Relaxed point defects in Ir2SiBe (P21)

Each is one defect in a periodic cell, named by the atoms that it adds and removes. Nearby atoms may have rearranged, and its site needn't be the most stable one. Unless it was free, the lattice is the bulk crystal's, which may come from another functional.

One interstitial H atom (Be8HIr16Si8), relaxed in r2SCAN with the lattice free:
33
Lattice="9.4006 0.0035 -9.1621 -14.1044 4.6454 13.7379 18.7759 -0.0035 -9.139" pbc="T T T"
Be 21.865 0.745 -13.286
Ir 14.765 0.591 -9.656
Be 12.526 0.689 -8.738
Be 17.17 0.728 -8.733
Ir 18.113 2.939 -8.562
Si 14.925 1.552 -7.271
Ir 12.34 1.667 -6.266
Ir 5.323 0.643 -5.084
Ir 10.022 0.611 -5.026
Be 11.004 3.043 -4.901
Be 7.786 0.817 -4.105
Ir 8.761 2.976 -3.969
Ir 13.445 2.952 -4.01
Ir 11.125 3.989 -2.76
Si 5.474 1.573 -2.722
Si 10.207 1.58 -2.708
Si 8.539 3.913 -1.753
Ir 3.021 1.674 -1.704
Ir 7.645 1.675 -1.718
Be 1.358 3.037 -0.574
Ir 0.631 0.656 -0.509
Be 6.34 3.066 -0.324
Ir 4.155 2.917 0.609
H 2.412 2.98 0.617
Ir 1.695 3.98 1.777
Ir 6.424 4.008 1.835
Si 0.736 1.553 1.906
Si -0.799 3.891 2.82
Si 3.882 3.894 2.83
Ir -1.706 1.67 2.891
Be -3.086 3.079 4.229
Ir -3.011 4.014 6.37
Si -5.472 3.89 7.371
